Relaxed structures: Fm-3m Pd(110) on Cmce BaSiN2(010)

4 cells of Pd(110) on 1 of BaSiN2(010), with [1-10] along [100]; the film is strained by +1.6% and −2.8% in the plane and +1.4% along its normal. The learned potential PET-MAD placed the film on the substrate, for up to three pairs of terminations. DFT then relaxed up to 6 Å on each side of the interface, with the rest of the substrate held and the rest of the film rigid, and the same atoms of each slab alone.

The interface (Ba16N32Pd36Si16), relaxed in r2SCAN+rVV10:
100
Lattice="5.5994 0 0 0 7.5741 0 0 0 48" pbc="T T F"
Ba 2.805 0.371 7.139
Ba 0.004 3.434 7.133
N 0 0.67 7.848
N 2.801 3.132 7.849
N 1.401 5.685 7.935
N 4.201 5.688 7.932
Si 2.802 4.818 8.414
Si 0.002 6.558 8.413
Si 0.003 1.087 9.574
Si 2.803 2.716 9.576
N 1.403 1.901 10.137
N 4.201 1.9 10.138
N 2.803 4.391 10.146
N 0.002 6.987 10.144
Ba 0.001 4.317 10.869
Ba 2.803 7.06 10.867
Ba 0 0.492 12.816
Ba 2.8 3.295 12.816
N 2.8 0.611 13.531
N 0 3.176 13.531
N 1.4 5.681 13.581
N 4.2 5.681 13.581
Si 0 4.85 14.126
Si 2.8 6.511 14.126
Si 2.8 1.063 15.247
Si 0 2.724 15.247
N 1.4 1.893 15.792
N 4.2 1.893 15.792
N 0 4.398 15.841
N 2.8 6.963 15.841
Ba 2.8 4.279 16.557
Ba 0 7.082 16.557
Ba 2.8 0.492 18.501
Ba 0 3.295 18.501
N 0 0.611 19.217
N 2.8 3.176 19.217
N 1.4 5.681 19.266
N 4.2 5.681 19.266
Si 2.8 4.85 19.811
Si 0 6.511 19.811
Si 0 1.063 20.932
Si 2.8 2.724 20.932
N 1.4 1.893 21.477
N 4.2 1.893 21.477
N 2.8 4.398 21.526
N 0 6.963 21.526
Ba 0 4.279 22.242
Ba 2.8 7.082 22.242
Ba 5.595 0.489 24.185
Ba 2.795 3.277 24.182
N 1.394 5.667 24.88
N 4.194 5.67 24.88
N 2.792 0.647 24.965
N 5.592 3.115 24.966
Si 5.593 4.836 25.466
Si 2.793 6.499 25.465
Si 2.791 0.999 26.731
Si 5.591 2.763 26.732
N 5.591 4.438 27.17
N 2.792 6.897 27.169
N 1.39 1.879 27.283
N 4.19 1.881 27.283
Ba 2.79 4.273 27.834
Ba 5.59 7.061 27.835
Pd 1.387 1.882 29.526
Pd 4.188 1.881 29.526
Pd 1.386 5.669 30.086
Pd 4.185 5.67 30.086
Pd 2.785 0.084 31.157
Pd 5.585 0.084 31.189
Pd 2.786 3.68 31.187
Pd 5.585 3.681 31.156
Pd 1.385 1.883 32.543
Pd 4.185 1.882 32.543
Pd 1.384 5.669 32.689
Pd 4.184 5.669 32.689
Pd 2.783 0.024 33.988
Pd 5.583 0.023 33.999
Pd 2.783 3.741 33.999
Pd 5.583 3.74 33.988
Pd 1.383 1.882 35.391
Pd 4.183 1.882 35.391
Pd 1.383 5.669 35.391
Pd 4.183 5.669 35.391
Pd 2.784 3.777 36.757
Pd 5.584 3.777 36.757
Pd 2.784 7.564 36.757
Pd 5.584 7.564 36.757
Pd 1.387 1.884 38.151
Pd 4.187 1.884 38.151
Pd 1.387 5.671 38.151
Pd 4.187 5.671 38.151
Pd 2.788 3.777 39.572
Pd 5.587 3.777 39.572
Pd 2.788 7.564 39.572
Pd 5.587 7.564 39.572
Pd 1.388 1.883 40.871
Pd 4.188 1.883 40.871
Pd 1.388 5.67 40.871
Pd 4.188 5.67 40.871

The strained slab of Fm-3m Pd(110) alone (Pd36), relaxed in r2SCAN+rVV10:
36
Lattice="5.5994 0 0 0 7.5741 0 0 0 24" pbc="T T F"
Pd 1.388 1.882 6.526
Pd 4.188 1.882 6.526
Pd 1.388 5.67 6.527
Pd 4.188 5.67 6.527
Pd 2.786 3.776 7.811
Pd 5.585 3.775 7.811
Pd 2.786 7.564 7.812
Pd 5.585 7.564 7.812
Pd 1.383 1.883 9.231
Pd 4.183 1.883 9.232
Pd 1.383 5.669 9.23
Pd 4.183 5.669 9.23
Pd 2.781 3.776 10.62
Pd 5.581 3.776 10.62
Pd 2.781 7.562 10.62
Pd 5.581 7.562 10.62
Pd 1.381 1.882 12.006
Pd 4.181 1.882 12.006
Pd 1.381 5.669 12.006
Pd 4.181 5.669 12.006
Pd 2.782 3.776 13.373
Pd 5.582 3.776 13.373
Pd 2.782 7.563 13.373
Pd 5.582 7.563 13.373
Pd 1.386 1.884 14.766
Pd 4.185 1.884 14.766
Pd 1.386 5.671 14.766
Pd 4.185 5.671 14.766
Pd 2.786 3.777 16.188
Pd 5.586 3.777 16.188
Pd 2.786 7.564 16.188
Pd 5.586 7.564 16.188
Pd 1.387 1.882 17.486
Pd 4.186 1.882 17.486
Pd 1.387 5.67 17.486
Pd 4.186 5.67 17.486
